Relaxed structures from a DFT study of Ru at the Σ9 (221)[1-10] symmetric tilt grain boundary in fcc Cu

They can include metastable forms and reference structures, such as a clean host or a free molecule. Learned potentials proposed many of the starting structures, and made any amorphous part.

A bicrystal and its third vector (Cu159Ru), relaxed in r2SCAN:
160
Lattice="5.0567 7.5851 0.0027 -5.0567 7.5851 0.0029 -0.0004 0.009 24.3737" pbc="T T T"
Cu 0.018 0.869 0.545
Cu 2.546 8.447 0.544
Cu -2.51 8.454 0.543
Cu 0.018 8.454 0.545
Cu -1.247 2.915 1.045
Cu 1.283 10.5 1.048
Cu 1.283 2.918 1.054
Cu -1.247 10.503 1.054
Cu 2.546 5.094 1.549
Cu -2.51 5.086 1.559
Cu 0.018 5.089 1.561
Cu 0.018 12.674 1.561
Cu -3.774 7.143 2.217
Cu -1.247 7.143 2.217
Cu 1.281 7.144 2.222
Cu 3.811 7.144 2.219
Cu 0.017 1.674 2.861
Cu -2.511 9.258 2.862
Cu 0.018 9.26 2.861
Cu 2.546 9.261 2.859
Cu -1.246 3.809 3.384
Cu 1.282 3.811 3.384
Cu -1.248 11.396 3.384
Cu 1.28 11.394 3.387
Cu -2.512 5.9 3.988
Cu 0.018 5.902 3.994
Cu 2.545 5.902 3.985
Cu 0.015 13.487 3.994
Cu -3.777 7.99 4.627
Cu -1.247 7.99 4.624
Cu 1.282 7.995 4.624
Cu 3.807 7.995 4.624
Cu 0.018 2.535 5.191
Cu -2.513 10.12 5.189
Cu 0.013 10.12 5.191
Cu 2.544 10.124 5.195
Cu -1.249 4.642 5.775
Cu 1.278 4.641 5.771
Cu -1.247 12.227 5.771
Cu 1.279 12.228 5.778
Cu -2.513 6.729 6.403
Cu 0.014 6.732 6.405
Cu 2.543 6.724 6.392
Cu 0.016 14.317 6.405
Cu -3.774 8.84 6.987
Cu -1.254 8.84 6.984
Cu 1.273 8.847 6.982
Cu 3.813 8.847 6.982
Cu 0.012 3.378 7.554
Cu -2.514 10.965 7.552
Cu 0.017 10.963 7.554
Cu 2.543 10.967 7.562
Cu -1.254 5.472 8.19
Cu 1.264 5.456 8.187
Cu -1.237 13.041 8.187
Cu 1.282 13.057 8.192
Cu -5.017 7.567 8.799
Cu -2.515 7.565 8.794
Cu -0.012 7.567 8.801
Ru 2.542 7.569 8.832
Cu -1.24 2.138 9.34
Cu 1.282 2.123 9.321
Cu -1.255 9.708 9.321
Cu 1.268 9.723 9.343
Cu -2.515 4.242 9.966
Cu 0.014 4.24 9.965
Cu 2.541 4.235 9.958
Cu 0.012 11.825 9.965
Cu -3.778 6.289 10.636
Cu -1.253 6.289 10.636
Cu 1.27 6.277 10.667
Cu 3.813 6.277 10.665
Cu 0.017 0.879 11.141
Cu -2.516 8.462 11.128
Cu 0.008 8.464 11.141
Cu 2.541 8.49 11.214
Cu -1.242 2.949 11.647
Cu 1.28 2.929 11.643
Cu -1.255 10.514 11.643
Cu 1.267 10.534 11.65
Cu -2.516 6.734 12.738
Cu 0.004 6.724 12.751
Cu 2.541 6.712 12.755
Cu 0.021 14.309 12.751
Cu 1.271 4.669 13.246
Cu -1.246 12.254 13.246
Cu -1.256 4.678 13.25
Cu 1.281 12.263 13.253
Cu 2.541 10.082 13.743
Cu 0.012 2.496 13.752
Cu -2.516 10.091 13.755
Cu 0.013 10.081 13.752
Cu -3.78 8.035 14.426
Cu -1.252 8.035 14.423
Cu 1.278 8.031 14.418
Cu 3.804 8.031 14.418
Cu -2.515 5.918 15.056
Cu 0.014 5.914 15.063
Cu 2.541 5.91 15.059
Cu 0.012 13.499 15.064
Cu -1.25 3.781 15.579
Cu 1.274 3.778 15.583
Cu -1.248 11.363 15.583
Cu 1.277 11.366 15.581
Cu 0.011 1.689 16.19
Cu -2.515 9.277 16.189
Cu 0.016 9.274 16.19
Cu 2.542 9.278 16.185
Cu -3.779 7.183 16.819
Cu -1.251 7.183 16.819
Cu 1.279 7.183 16.82
Cu 3.805 7.183 16.817
Cu -2.514 5.055 17.388
Cu 0.014 5.056 17.393
Cu 2.543 5.052 17.386
Cu 0.014 12.641 17.393
Cu -1.249 2.949 17.97
Cu 1.278 2.947 17.974
Cu -1.249 10.532 17.975
Cu 1.278 10.534 17.972
Cu 0.014 0.861 18.6
Cu -2.514 8.448 18.599
Cu 0.016 8.446 18.6
Cu 2.543 8.448 18.595
Cu -3.777 6.339 19.179
Cu -1.249 6.339 19.179
Cu 1.281 6.339 19.179
Cu 3.806 6.339 19.176
Cu -2.513 4.212 19.749
Cu 2.544 4.212 19.748
Cu 0.015 4.212 19.752
Cu 0.016 11.797 19.752
Cu -1.248 2.121 20.38
Cu 1.279 2.12 20.384
Cu -1.247 9.705 20.384
Cu 1.281 9.706 20.383
Cu -5.042 7.613 20.989
Cu -2.512 7.613 20.987
Cu 0.018 7.613 20.986
Cu 2.545 7.616 20.984
Cu -1.247 5.481 21.511
Cu 1.28 5.481 21.511
Cu -1.247 13.066 21.511
Cu 1.28 13.066 21.514
Cu 0.016 3.363 22.154
Cu -2.511 10.949 22.151
Cu 0.018 10.948 22.154
Cu 2.545 10.95 22.157
Cu -3.776 8.892 22.813
Cu -1.246 8.892 22.811
Cu 1.283 8.895 22.813
Cu 3.809 8.895 22.813
Cu -2.511 6.725 23.323
Cu 0.018 6.726 23.324
Cu 2.546 6.722 23.315
Cu 0.017 14.311 23.324
Cu -1.246 4.678 23.827
Cu 1.279 4.674 23.825
Cu -1.244 12.259 23.825
Cu 1.281 12.263 23.83

A bicrystal and its third vector (Cu79Ru), relaxed in r2SCAN:
80
Lattice="5.0567 0 -0.0005 2.5284 7.5851 0.0118 -0.0026 0.0387 24.3937" pbc="T T T"
Cu 2.533 0.872 0.54
Cu 5.061 0.87 0.538
Cu 1.269 2.919 1.055
Cu 3.797 2.919 1.055
Cu 2.533 5.099 1.556
Cu 5.062 5.093 1.552
Cu 3.799 7.15 2.218
Cu 6.324 7.15 2.218
Cu 2.533 1.679 2.863
Cu 5.061 1.679 2.859
Cu 3.796 3.819 3.384
Cu 6.327 3.819 3.383
Cu 2.533 5.914 3.993
Cu 5.061 5.909 3.989
Cu 1.268 0.417 4.626
Cu 3.798 0.417 4.627
Cu 2.533 2.547 5.191
Cu 5.062 2.55 5.187
Cu 3.795 4.655 5.775
Cu 6.328 4.655 5.774
Cu 2.533 6.744 6.407
Cu 5.061 6.743 6.403
Cu 1.263 1.28 6.985
Cu 3.802 1.28 6.985
Cu 2.533 3.39 7.558
Cu 5.061 3.404 7.553
Cu 3.785 5.474 8.191
Cu 6.337 5.474 8.191
Cu 2.532 7.586 8.81
Ru 5.06 7.588 8.832
Cu 1.262 2.169 9.343
Cu 3.803 2.169 9.343
Cu 2.532 4.265 9.969
Cu 5.061 4.277 9.962
Cu 3.787 6.3 10.689
Cu 6.333 6.3 10.688
Cu 5.061 0.922 11.145
Cu 2.533 0.932 11.206
Cu 1.265 2.986 11.655
Cu 3.801 2.986 11.654
Cu 2.53 6.782 12.776
Cu 5.058 6.768 12.775
Cu 3.786 4.721 13.259
Cu 6.33 4.721 13.259
Cu 2.531 2.538 13.761
Cu 5.059 2.549 13.759
Cu 1.265 0.498 14.44
Cu 3.795 0.498 14.441
Cu 2.529 5.963 15.084
Cu 5.058 5.957 15.074
Cu 1.267 3.826 15.594
Cu 3.792 3.826 15.593
Cu 2.529 1.739 16.208
Cu 5.057 1.741 16.203
Cu 3.794 7.232 16.837
Cu 6.321 7.232 16.837
Cu 2.529 5.104 17.407
Cu 5.057 5.103 17.406
Cu 1.266 2.998 17.99
Cu 3.792 2.998 17.989
Cu 2.529 0.912 18.616
Cu 5.057 0.911 18.611
Cu 3.793 6.389 19.196
Cu 6.321 6.389 19.196
Cu 2.529 4.264 19.767
Cu 5.057 4.262 19.769
Cu 1.265 2.171 20.398
Cu 3.793 2.171 20.398
Cu 2.529 0.078 21.002
Cu 5.057 0.079 20.999
Cu 3.795 5.533 21.53
Cu 6.321 5.533 21.53
Cu 2.529 3.417 22.165
Cu 5.057 3.414 22.173
Cu 1.266 1.359 22.825
Cu 3.792 1.359 22.825
Cu 2.53 6.78 23.341
Cu 5.058 6.779 23.343
Cu 3.793 4.728 23.844
Cu 6.323 4.728 23.843
